Relaxed surfaces of Cs2In7Sb (P4mm)

Miller indices refer to the conventional cell with roughly a = 5.1 Å, c = 12.3 Å. A slab's termination, or an adsorbate's site, needn't be the most stable one. Unless it was free, the lattice is the bulk crystal's, which may come from another functional.

A (102) slab (12 Cs, 42 In and 6 Sb atoms), relaxed in r2SCAN+rVV10 with the first 26 atoms held:
60
Lattice="10.3473 0 0 0 15.9065 0 0 0 28.1754" pbc="T T F"
In 0 1.84 12.119
In 5.174 1.84 12.119
Cs 0 5.825 12.127
Cs 5.174 5.825 12.127
In 0 9.728 12.064
In 5.174 9.728 12.064
In 0 14.93 13.114
In 5.174 14.93 13.114
In 2.587 3.044 13.151
In 7.761 3.044 13.151
In 2.587 8.046 14.029
In 7.761 8.046 14.029
Cs 2.587 12.041 14.045
Cs 7.761 12.041 14.045
In 2.587 0.157 14.084
In 7.761 0.157 14.084
In 2.587 5.246 15.037
In 7.761 5.246 15.037
Sb 0 9.322 15.122
Sb 5.174 9.322 15.122
In 0 6.363 15.994
In 5.174 6.363 15.994
In 0 14.381 16.049
In 5.174 14.381 16.049
Cs 0 2.459 16.056
Cs 5.174 2.459 16.056
Cs 5.174 9.337 8.05
In 0 5.342 8.215
In 5.174 5.27 8.192
In 5.174 2.539 9.115
In 0 2.58 9.146
In 2.591 6.347 9.149
In 7.757 6.347 9.149
Cs 2.588 15.376 9.94
Cs 7.759 15.376 9.94
In 2.526 11.416 10.077
In 7.821 11.416 10.077
In 2.602 3.501 10.171
In 7.746 3.501 10.171
In 2.57 8.586 11.039
In 7.778 8.586 11.039
Sb 0 12.648 11.244
Sb 5.174 12.63 11.225
In 0 11.627 17.111
In 5.174 11.611 17.088
In 2.615 15.604 17.205
In 7.733 15.604 17.205
In 2.59 4.7 17.94
In 7.758 4.7 17.94
In 2.613 12.769 17.89
In 7.734 12.769 17.89
Cs 2.584 8.758 18.309
Cs 7.764 8.758 18.309
In 2.58 1.949 19.024
In 7.767 1.949 19.024
Sb 0 5.928 18.992
Sb 5.174 5.949 18.963
In 5.174 3.054 19.748
In 0 3.082 19.797
Cs 0 14.977 20.177

A (100) slab (6 Cs, 21 In and 3 Sb atoms), relaxed in r2SCAN+rVV10 with the first 10 atoms held:
30
Lattice="5.1737 0 0 0 12.0809 0 0 0 29.3142" pbc="T T F"
Cs 0 0.02 13.364
In 2.587 2.944 13.364
Sb 0 4.624 13.364
In 0 7.577 13.364
In 2.587 9.069 13.364
In 2.587 1.474 15.951
In 0 2.944 15.951
Cs 2.587 5.989 15.951
In 0 9.069 15.951
In 2.587 10.655 15.951
Cs 0 0.02 7.903
In 2.587 3.081 8.1
Sb 0 4.633 8.232
In 0 7.552 8.277
In 2.587 8.937 8.302
In 2.587 1.503 10.69
In 0 2.973 10.734
In 2.587 10.684 10.703
In 0 9.071 10.826
Cs 2.587 5.984 10.866
Cs 0 0.052 18.446
In 2.587 2.944 18.538
In 2.587 9.109 18.515
In 0 7.556 18.638
Sb 0 4.59 18.656
In 2.587 1.483 21.133
In 0 9.195 21.116
In 2.587 10.663 21.099
In 0 2.802 21.21
Cs 2.587 6.006 21.394

A (112) slab (8 Cs, 28 In and 4 Sb atoms), relaxed in r2SCAN+rVV10 with the first 20 atoms held:
40
Lattice="7.3167 0 0 0 14.1238 0 0 0 27.3022" pbc="T T F"
Sb 3.658 2.06 11.324
In 3.658 9.114 11.319
Cs 0 3.227 12.031
In 1.829 13.799 12.018
In 5.488 13.799 12.018
In 1.829 6.81 12.062
In 5.488 6.81 12.062
Cs 0 10.35 12.068
In 3.658 11.594 12.821
In 3.658 4.586 12.854
In 0 7.219 14.448
Sb 0 0.165 14.453
In 1.829 11.904 15.147
In 5.488 11.904 15.147
Cs 3.658 1.332 15.16
In 1.829 4.915 15.191
In 5.488 4.915 15.191
Cs 3.658 8.455 15.197
In 0 2.691 15.983
In 0 9.699 15.95
Cs 3.658 4.76 8.01
Sb 0 3.51 8.263
Cs 3.658 11.95 8.477
In 0 10.329 8.605
In 1.957 1.359 8.86
In 5.36 1.359 8.86
In 2.077 8.222 8.959
In 5.24 8.222 8.959
In 0 13.273 9.538
In 0 6.152 9.558
Sb 3.658 12.624 17.59
In 3.658 5.571 17.731
In 1.974 10.231 18.115
In 5.343 10.231 18.115
In 1.497 3.585 18.34
In 5.82 3.585 18.34
Cs 0 13.813 18.662
In 3.658 1.681 18.908
Cs 0 7.083 19.136
In 3.658 8.166 19.354

A (001) slab (4 Cs, 14 In and 2 Sb atoms), relaxed in r2SCAN+rVV10 with the first 6 atoms held:
20
Lattice="7.3167 0 0 0 7.3167 0 0 0 28.4609" pbc="T T F"
In 3.658 0 12.857
In 0 3.658 12.857
Cs 0 0 14.302
Cs 3.658 3.658 14.302
In 3.658 0 15.756
In 0 3.658 15.756
Cs 3.658 0 8.144
In 0 0 9.721
In 3.658 3.658 9.721
In 1.802 1.856 11.209
In 5.515 1.856 11.209
In 1.802 5.46 11.209
In 5.515 5.46 11.209
In 1.849 1.81 17.251
In 5.468 1.81 17.251
In 1.849 5.507 17.251
In 5.468 5.507 17.251
Sb 0 0 18.862
Sb 3.658 3.658 18.862
Cs 0 3.658 20.404

A (103) slab (8 Cs, 28 In and 4 Sb atoms), relaxed in r2SCAN+rVV10 with the first 20 atoms held:
40
Lattice="5.1737 0 0 0 19.6685 0 0 0 27.5693" pbc="T T F"
In 0 7.612 11.435
In 2.587 17.394 11.368
In 0 4.654 11.846
In 2.587 14.45 11.797
Cs 2.587 1.637 12.182
Cs 0 11.515 12.238
In 2.587 8.586 12.687
Sb 0 18.426 12.694
In 2.587 5.57 13.024
In 0 15.353 12.957
In 2.587 13.311 14.546
In 0 3.529 14.613
In 0 0.571 15.024
In 2.587 10.367 14.975
Cs 0 7.432 15.416
Cs 2.587 17.223 15.36
In 2.587 4.503 15.864
Sb 0 14.343 15.872
In 0 11.27 16.135
In 2.587 1.488 16.202
In 0 11.642 8.299
In 2.587 18.263 8.317
In 2.587 1.517 8.504
In 0 8.793 8.679
Cs 0 15.514 8.659
Cs 2.587 5.655 8.771
Sb 0 2.815 9.529
In 2.587 12.567 9.481
In 0 19.361 9.738
In 2.587 9.611 9.86
In 2.587 9.203 17.687
In 0 19.069 17.743
In 2.587 6.29 18.188
In 0 16.163 18.314
In 2.587 0.185 18.923
Cs 0 3.36 18.91
Cs 2.587 13.08 18.888
Sb 0 10.229 18.981
In 0 7.303 19.147
In 2.587 17.026 19.421

A (102) slab (6 Cs, 21 In and 3 Sb atoms), relaxed in r2SCAN+rVV10 with the first 13 atoms held:
30
Lattice="5.1737 0 0 0 15.9065 0 0 0 28.1129" pbc="T T F"
In 0 1.84 12.119
Cs 0 5.825 12.127
In 0 9.728 12.064
In 0 14.93 13.114
In 2.587 3.044 13.151
In 2.587 8.046 14.029
Cs 2.587 12.041 14.045
In 2.587 0.157 14.084
In 2.587 5.246 15.037
Sb 0 9.322 15.122
In 0 6.363 15.994
In 0 14.381 16.049
Cs 0 2.459 16.056
Cs 0 9.312 8.121
In 0 5.266 8.206
In 0 2.533 9.143
In 2.587 6.363 9.161
In 2.587 11.471 10.041
Cs 2.587 15.403 9.955
In 2.587 3.535 10.155
In 2.587 8.607 11.064
Sb 0 12.64 11.218
In 0 11.621 17.113
In 2.587 15.627 17.187
In 2.587 12.807 17.846
In 2.587 4.723 17.934
Cs 2.587 8.792 18.371
In 2.587 1.95 18.995
Sb 0 5.932 18.978
In 0 3.054 19.78

A (101) slab (6 Cs, 21 In and 3 Sb atoms), relaxed in r2SCAN+rVV10 with the first 12 atoms held:
30
Lattice="5.1737 0 0 0 13.1421 0 0 0 30.6758" pbc="T T F"
Cs 2.587 2.45 12.946
Cs 0 9.087 12.974
In 2.587 11.775 14.125
In 0 5.282 14.159
Sb 0 0.177 14.787
In 2.587 6.74 14.783
In 0 2.892 15.949
In 2.587 9.405 15.924
In 2.587 4.263 16.537
In 0 10.756 16.503
Cs 2.587 0.413 17.702
Cs 0 7.05 17.73
Cs 2.587 4.535 8.146
In 2.587 0.604 9.382
In 0 7.323 9.453
Sb 0 2.161 9.972
In 2.587 8.629 10.06
In 0 4.871 11.112
In 2.587 11.336 11.067
In 0 12.749 11.643
In 2.587 6.252 11.855
In 0 3.252 18.883
In 2.587 9.785 18.903
In 2.587 4.717 19.647
Sb 0 11.273 19.612
In 0 0.894 20.731
In 2.587 7.455 20.757
In 2.587 2.189 21.221
In 0 8.731 21.21
Cs 0 4.963 22.611

A (205) slab (12 Cs, 42 In and 6 Sb atoms), relaxed in r2SCAN+rVV10 with the first 23 atoms held:
60
Lattice="5.1737 0 0 0 35.3972 0 0 0 27.7953" pbc="T T F"
Sb 0 11.403 12.005
Cs 0 4.479 12.171
In 0 33.008 12.397
In 0 8.365 12.542
In 2.587 26.064 12.542
In 2.587 1.602 12.881
Cs 2.587 30.033 13.002
In 2.587 23.17 13.234
In 0 16.327 13.487
In 2.587 34.026 13.487
Sb 0 27.211 13.77
Cs 0 20.287 13.937
In 0 13.418 14.163
In 2.587 6.475 14.308
In 0 24.173 14.308
In 2.587 17.41 14.646
Cs 2.587 10.444 14.768
In 2.587 3.581 15
In 2.587 14.437 15.253
In 0 32.135 15.253
Sb 0 7.622 15.536
Cs 0 0.698 15.703
In 0 29.227 15.929
In 0 4.365 8.211
Cs 0 8.383 8.574
In 0 1.547 8.821
Cs 2.587 33.769 9.235
In 2.587 5.329 9.283
In 2.587 29.618 9.328
In 2.587 26.695 9.442
In 2.587 2.407 9.97
Cs 0 23.963 10.039
In 0 20.031 10.067
Sb 0 30.978 10.253
In 0 17.198 10.6
In 0 27.902 10.742
In 2.587 10.299 10.757
Cs 2.587 14.206 11.013
In 2.587 21.111 11.113
In 2.587 7.349 11.429
In 0 0.49 11.665
In 2.587 18.193 11.72
In 2.587 22.29 16.048
In 0 4.549 16.089
In 2.587 33.234 16.518
In 2.587 19.414 16.791
In 2.587 30.35 16.813
Cs 2.587 26.29 16.909
In 0 12.529 16.999
Sb 0 23.423 17.236
In 0 20.532 17.68
In 2.587 2.708 17.82
In 0 9.676 17.793
Cs 0 16.566 17.807
In 2.587 13.437 18.1
In 2.587 35.234 18.564
Cs 2.587 6.661 18.685
In 2.587 10.652 18.811
Sb 0 3.79 19.012
In 0 0.842 19.475

A (104) slab (8 Cs, 28 In and 4 Sb atoms), relaxed in r2SCAN+rVV10 with the first 15 atoms held:
40
Lattice="5.1737 0 0 0 23.9628 0 0 0 26.8869" pbc="T T F"
In 2.587 7.575 12.029
Cs 0 1.632 12.112
In 2.587 4.6 12.064
In 2.587 19.599 12.102
In 2.587 22.633 12.168
In 0 5.341 13.333
Cs 2.587 11.344 13.355
In 0 14.379 13.422
In 0 17.365 13.407
Sb 0 8.422 13.48
In 2.587 3.107 14.637
In 2.587 0.132 14.672
In 2.587 15.131 14.711
Cs 0 21.127 14.72
In 2.587 18.165 14.777
In 0 23.48 8.145
In 0 2.387 8.17
Cs 0 6.088 9.171
In 2.587 8.871 9.15
In 2.587 2.981 9.501
In 2.587 23.9 9.484
In 2.587 11.741 9.692
Cs 2.587 15.838 10.483
In 0 21.862 10.633
In 0 9.773 10.68
Sb 0 12.897 10.885
In 0 18.974 10.872
In 0 0.851 15.919
In 0 12.869 16.001
Sb 0 3.899 16.109
In 0 9.891 16.122
Cs 2.587 6.826 16.157
In 2.587 22.622 17.222
In 2.587 10.688 17.278
In 2.587 13.564 17.282
In 2.587 19.668 17.314
Cs 0 16.653 17.665
In 0 20.554 18.437
Cs 2.587 2.398 18.709
Sb 0 23.479 18.653

A (114) slab (10 Cs, 35 In and 5 Sb atoms), relaxed in r2SCAN+rVV10 with the first 18 atoms held:
50
Lattice="7.3167 0 0 0 18.9759 0 0 0 28.0911" pbc="T T F"
In 0 5.808 12.814
In 1.829 8.155 12.783
In 5.488 8.155 12.783
In 1.829 17.697 12.848
In 5.488 17.697 12.848
In 3.658 1.141 12.907
Sb 0 10.635 12.914
In 3.658 15.336 12.862
Cs 0 2.061 14.021
Cs 3.658 11.504 13.966
In 3.658 2.987 15.143
In 1.829 5.334 15.112
In 5.488 5.334 15.112
Sb 3.658 7.814 15.243
In 0 12.515 15.191
In 1.829 14.876 15.177
In 5.488 14.876 15.177
In 0 17.296 15.236
In 3.658 2.508 7.845
In 1.455 4.322 8.159
In 5.862 4.322 8.159
In 3.658 6.244 8.558
Cs 0 7.889 8.981
Cs 3.658 17.114 9.18
In 2.051 1.71 10.296
In 5.265 1.71 10.296
In 3.658 8.767 10.348
In 1.69 11.101 10.322
In 5.627 11.101 10.322
Sb 3.658 13.349 10.617
In 0 18.61 10.558
In 0 3.825 10.77
Cs 0 14.435 11.481
Cs 3.658 4.955 11.856
Cs 3.658 18.371 16.297
Cs 0 8.778 16.585
In 0 0.18 17.36
In 1.791 2.535 17.405
In 5.525 2.535 17.405
In 2.003 12.347 17.358
In 5.313 12.347 17.358
Sb 0 4.989 17.535
In 3.658 9.897 17.748
In 3.658 14.771 17.716
Cs 3.658 6.004 18.914
Cs 0 15.483 19.132
In 3.658 17.047 19.659
Sb 3.658 2.258 19.819
In 1.568 0.17 19.922
In 5.749 0.17 19.922

A (212) slab (10 Cs, 35 In and 5 Sb atoms), relaxed in r2SCAN+rVV10 with the first 18 atoms held:
50
Lattice="11.5687 0 0 2.3137 12.9368 0 0 0 27.1368" pbc="T T F"
In 3.471 5.295 11.941
Cs 12.726 8.586 11.919
In 10.412 11.843 11.91
In 5.784 0.693 12.465
Sb 4.627 10.274 12.511
Cs 9.255 2.465 13.025
In 6.941 5.709 13.021
In 2.314 12.257 12.991
In 1.157 4.228 13.588
In 4.627 7.516 13.568
In 10.412 6.123 14.101
Cs 8.098 9.413 14.08
In 5.784 12.671 14.071
In 1.157 1.52 14.625
Sb 11.569 11.102 14.672
In 6.941 0.148 15.151
Cs 4.627 3.292 15.186
In 2.314 6.537 15.182
Sb 2.309 8.873 8.246
Cs 6.765 0.81 8.513
Cs 5.993 8.207 8.932
In 11.636 10.501 8.898
In 4.777 4.574 9.055
In 2.301 6.214 9.354
In 9.983 2.871 9.638
In 7.696 4.731 9.696
In 3.55 11.139 9.76
In 12.674 12.913 10.161
Sb 9.246 9.596 10.369
Cs 2.25 1.831 10.521
In 6.732 11.536 10.677
In 11.588 5.012 10.783
In 9.22 6.762 11.26
In 5.74 3.391 11.641
In 11.623 8.369 15.523
In 8.168 5.044 15.912
In 10.622 0.381 16.372
In 5.772 6.799 16.362
Cs 3.58 10.01 16.504
In 8.253 2.206 16.753
Sb 7.037 11.869 16.968
In 2.232 0.69 17.336
In 9.722 7.091 17.479
In 7.396 8.876 17.593
In 3.443 5.704 17.854
Cs 11.484 3.655 18.022
In 12.617 7.369 18.158
In 5.999 1.248 18.323
Cs 10.67 10.984 18.611
In 3.668 2.909 18.691

A (214) slab (12 Cs, 42 In and 6 Sb atoms), relaxed in r2SCAN+rVV10 with the first 25 atoms held:
60
Lattice="11.5687 0 0 4.6275 15.2185 0 0 0 27.3731" pbc="T T F"
In 5.784 4.699 11.812
In 3.471 6.569 11.836
Cs 6.941 8.427 11.87
In 10.412 10.278 11.91
In 8.098 12.24 11.863
Cs 8.098 1.578 12.745
In 9.255 5.402 12.73
Sb 11.569 3.365 12.834
In 11.569 12.944 12.782
In 9.255 14.832 12.793
In 12.726 6.106 13.649
In 10.412 7.976 13.673
Cs 13.882 9.834 13.707
In 5.784 11.685 13.746
In 15.039 13.647 13.7
In 11.569 1.02 14.63
Cs 3.471 2.985 14.582
In 4.627 6.809 14.567
In 6.941 14.351 14.619
Sb 6.941 4.772 14.67
In 8.098 7.513 15.485
In 5.784 9.383 15.51
Cs 9.255 11.241 15.544
In 10.412 15.055 15.537
In 12.726 13.092 15.583
Cs 4.622 5.602 8.077
In 8.053 8.019 8.373
In 5.49 9.482 8.386
Cs 10.445 14.193 8.749
In 9.712 10.357 8.976
In 7.139 11.736 9.09
Sb 9.234 0.813 9.191
In 7.069 2.698 9.316
Cs 11.646 7.085 9.703
In 8.16 5.348 9.841
In 10.548 3.404 9.922
In 12.636 11.009 9.947
In 3.302 9.044 10.193
Cs 1.213 0.183 10.635
In 2.134 4.001 10.695
In 13.881 13.572 10.819
In 4.638 11.653 10.871
Sb 4.63 2.051 10.964
In 11.572 8.14 16.382
In 9.401 0.372 16.546
In 7.173 2.285 16.458
Cs 10.416 4.327 16.649
Sb 2.328 6.115 16.591
In 12.813 10.656 17.26
In 3.542 8.753 17.396
In 0.848 0.963 17.468
In 7.941 14.492 17.523
Cs 4.503 12.46 17.903
In 4.823 1.692 18.039
In 2.368 3.382 18.126
Sb 9.211 7.572 18.317
In 6.876 9.401 18.289
Cs 5.821 5.546 18.559
In 10.537 10.085 18.971
In 8.249 11.969 18.955

A (105) slab (10 Cs, 35 In and 5 Sb atoms), relaxed in r2SCAN+rVV10 with the first 22 atoms held:
50
Lattice="5.1737 0 0 0 28.5503 0 0 0 29.1705" pbc="T T F"
Cs 0 5.12 12.288
In 2.587 8.079 12.511
In 0 22.381 12.568
In 2.587 11.045 12.749
In 0 25.356 12.826
In 0 8.701 13.843
In 2.587 23.013 13.92
Sb 0 11.756 14.271
In 2.587 26.028 14.263
Cs 2.587 14.678 14.413
Cs 0 0.433 14.477
In 2.587 3.392 14.701
In 0 17.694 14.758
In 2.587 6.358 14.938
In 0 20.669 15.015
In 0 4.014 16.032
In 2.587 18.325 16.109
Sb 0 7.069 16.46
In 2.587 21.34 16.452
Cs 2.587 9.99 16.602
Cs 0 24.295 16.667
In 2.587 27.254 16.89
In 0 3.401 8.114
In 0 6.236 8.457
In 2.587 3.623 9.572
In 2.587 6.67 9.818
Cs 0 9.815 9.766
In 2.587 12.58 9.997
In 0 1.589 10.443
In 0 27.228 10.465
In 2.587 15.388 10.805
In 0 13.348 11.613
In 2.587 27.578 11.703
Cs 2.587 19.398 11.928
In 2.587 2.006 12.116
Sb 0 16.437 12.1
In 0 12.996 17.03
In 2.587 1.663 17.13
In 0 15.962 17.186
In 0 27.88 18.202
In 2.587 13.679 18.261
In 2.587 16.547 18.54
Sb 0 2.374 18.679
Cs 2.587 5.317 18.81
In 2.587 22.584 19.129
Cs 0 19.569 19.213
In 2.587 25.539 19.279
In 0 23.383 20.324
Sb 0 26.276 20.786
Cs 2.587 0.578 21.082

A (203) slab (10 Cs, 35 In and 5 Sb atoms), relaxed in r2SCAN+rVV10 with the first 21 atoms held:
50
Lattice="5.1737 0 0 0 28.7175 0 0 0 28.8428" pbc="T T F"
In 0 6.375 12.275
Cs 0 25.938 12.543
Sb 0 16.851 12.855
In 2.587 7.63 13.081
In 0 21.989 13.081
In 2.587 12.802 13.329
Cs 2.587 3.64 13.593
In 2.587 23.324 13.938
In 0 14.039 14.123
In 2.587 28.398 14.123
In 0 19.336 14.451
Cs 0 10.181 14.719
Sb 0 1.094 15.032
In 0 6.232 15.257
In 2.587 20.591 15.257
In 2.587 25.763 15.505
Cs 2.587 16.601 15.769
In 2.587 7.567 16.115
In 2.587 12.641 16.3
In 0 27 16.3
In 0 3.579 16.628
Cs 0 0.202 8.108
In 0 24.881 8.724
In 2.587 26.091 9.512
In 2.587 2.653 9.746
In 0 22.302 10.043
Cs 0 13.007 10.291
Sb 0 3.862 10.74
In 2.587 23.431 10.905
In 0 9.015 11.02
In 2.587 28.594 11.079
Cs 2.587 19.381 11.232
In 2.587 10.293 11.783
In 0 1.11 11.949
In 2.587 15.488 11.871
Cs 0 23.176 16.848
In 2.587 4.889 17.245
Sb 0 14.01 17.262
In 0 19.238 17.449
In 2.587 10.011 17.686
Cs 2.587 0.998 18.32
In 2.587 20.576 18.4
In 0 11.12 18.478
In 2.587 25.649 18.458
In 0 16.594 18.847
Sb 0 26.993 19.304
In 2.587 17.852 19.432
In 2.587 23.037 19.864
Cs 2.587 13.742 20.193
In 0 24.232 20.475

A (215) slab (14 Cs, 49 In and 7 Sb atoms), relaxed in r2SCAN+rVV10 with the first 26 atoms held:
70
Lattice="11.5687 0 0 0 16.7267 0 0 0 27.3009" pbc="T T F"
In 8.098 8.231 11.852
Sb 2.314 16.587 11.859
Cs 4.627 6.387 12.016
Cs 10.412 14.802 11.967
In 1.157 4.536 12.187
In 6.941 12.854 12.23
In 3.471 2.675 12.368
In 9.255 10.977 12.426
In 6.941 3.475 13.203
In 1.157 11.777 13.262
Sb 9.255 1.461 13.53
In 3.471 9.831 13.524
Cs 5.784 16.402 13.638
Cs 0 7.987 13.687
In 8.098 6.137 13.858
In 2.314 14.455 13.901
In 10.412 4.275 14.039
In 4.627 12.577 14.098
In 2.314 5.075 14.874
In 8.098 13.377 14.933
Sb 4.627 3.061 15.201
In 10.412 11.431 15.195
Cs 1.157 1.276 15.309
Cs 6.941 9.587 15.359
In 3.471 7.737 15.529
In 9.255 16.055 15.572
Cs 2.341 3.316 8.205
Cs 8.135 11.803 8.25
In 10.432 1.614 8.401
In 3.26 7.093 8.518
Sb 11.526 13.641 8.535
In 9.395 15.616 8.576
In 5.792 5.521 8.695
In 7.427 7.944 8.916
In 4.906 9.416 8.964
In 1.233 16.329 9.003
In 4.463 0.282 9.547
In 10.324 8.738 9.818
Cs 3.515 13.204 10.012
Cs 9.316 4.797 10.136
Sb 6.912 15.096 10.191
In 0.992 6.812 10.264
In 5.798 2.934 10.37
In 11.566 11.379 10.4
In 8.194 1.106 10.574
In 2.343 9.493 10.659
In 11.562 1.797 11.373
In 5.827 10.195 11.65
In 11.49 14.135 15.638
In 5.789 5.925 15.699
In 9.285 6.663 16.513
In 3.37 14.948 16.672
Sb 0.026 4.626 16.931
In 5.706 13.116 17.011
In 4.855 0.765 17.187
Cs 8.082 2.918 17.173
In 10.486 9.252 17.213
Cs 2.247 11.178 17.329
In 1.191 7.366 17.422
In 7.079 15.664 17.605
In 4.556 8.117 18.262
In 0.768 15.068 18.306
Sb 6.867 6.288 18.519
In 9.816 16.471 18.525
In 5.846 10.718 18.688
In 2.554 0.536 18.875
In 0.003 2.046 18.941
In 8.14 8.848 18.927
Cs 3.483 4.336 18.965
Cs 9.257 12.602 19.085

A (216) slab (14 Cs, 49 In and 7 Sb atoms), relaxed in r2SCAN+rVV10 with the first 27 atoms held:
70
Lattice="11.5687 0 0 -4.6275 18.403 0 0 0 26.9668" pbc="T T F"
In 4.627 2.007 11.621
In 1.157 15.772 11.665
In 4.627 9.413 11.923
In 6.941 0.155 11.987
Cs -2.314 13.95 11.996
In 5.784 12.123 12.333
Sb 6.941 7.437 12.431
In 10.412 1.028 12.747
Cs 3.471 5.668 12.701
In 8.098 10.285 12.683
In 0 3.753 13.14
In -3.471 17.517 13.184
In 0 11.158 13.442
In 2.314 1.901 13.506
Cs 4.627 15.696 13.514
In 1.157 13.868 13.852
Sb 2.314 9.182 13.95
Cs -1.157 7.414 14.22
In 3.471 12.031 14.201
In 5.784 2.773 14.266
In 8.098 0.859 14.703
In 6.941 5.498 14.659
In 9.255 3.646 15.025
In 6.941 12.903 14.961
Cs 0 17.441 15.033
In -3.471 15.614 15.371
Sb -2.314 10.928 15.469
In -3.595 14.362 8.441
Cs 6.973 10.527 8.544
In -1.757 16.654 8.61
In 0.64 15.111 8.703
In -1.099 12.75 8.802
In 3.527 8.822 8.883
In 2.483 6.097 9.24
Cs 1.221 2.214 9.338
Sb 4.585 4.09 9.503
In 3.337 15.883 9.506
In 5.813 6.849 9.652
In 9.105 7.608 10.088
In 5.66 14.198 10.16
In 4.786 18.277 10.151
Cs 2.39 12.128 10.309
In 7.301 16.818 10.295
In -1.13 10.325 10.692
Cs 8.149 3.828 10.871
Sb -0.021 5.779 10.92
In 1.262 8.519 11.042
In -1.112 17.71 11.293
In -1.157 13.796 15.694
In 1.007 4.483 15.897
Cs 5.761 9.201 15.88
In 2.532 7.055 16.126
In 3.36 2.699 16.384
In 2.341 14.637 16.429
In 4.77 5.275 16.713
Cs -0.072 0.771 16.871
In 3.514 17.294 16.911
Sb 4.631 12.701 16.98
In 5.774 15.416 17.221
Cs 1.215 10.836 17.5
In 10.02 4.824 17.631
In 7.488 6.219 17.571
In 0.245 7.056 17.84
In 9.251 8.56 17.849
In -2.36 16.185 18.054
In 3.518 0.442 18.267
Cs 6.931 2.371 18.468
Sb -0.084 14.36 18.485
In 1.17 16.969 18.654
Cs 8.061 12.372 18.939
